Relaxed crystal structures

Zn2BeTe3 (Cc), relaxed in r2SCAN+rVV10:
{"group": "Cc", "cell": {"a": 7.256, "b": 12.603, "c": 7.247, "beta": 109.23}, "sites": [["Be", "4a", 0, 0.0798, 0], ["Zn", "4a", -0.0005, 0.4154, 1.0012], ["Zn", "4a", 0.0014, 0.2463, 0.5011], ["Te", "4a", 0.1428, 0.416, 0.3845], ["Te", "4a", 0.1196, 0.2392, 0.8836], ["Te", "4a", 0.1149, 0.0745, 0.3616]]}

Zn2BeTe3 (Imm2), relaxed in r2SCAN+rVV10:
{"group": "Imm2", "cell": {"a": 12.57, "b": 4.188, "c": 5.946}, "sites": [["Be", "2a", 0, 0, 0], ["Zn", "4c", 0.3359, 0, 1.0002], ["Te", "2b", 0, 0.5, 0.2258], ["Te", "4c", 0.3412, 0.5, 0.2643]]}

Zn2BeTe3 (Cmc21), relaxed in r2SCAN+rVV10:
{"group": "Cmc2_1", "cell": {"a": 12.537, "b": 7.244, "c": 6.887}, "sites": [["Zn", "8b", 0.1635, 0.3307, 0], ["Be", "4a", 0, 0.1606, 0.4973], ["Te", "8b", 0.1579, 0.324, 0.3817], ["Te", "4a", 0, 0.1488, 0.8555]]}
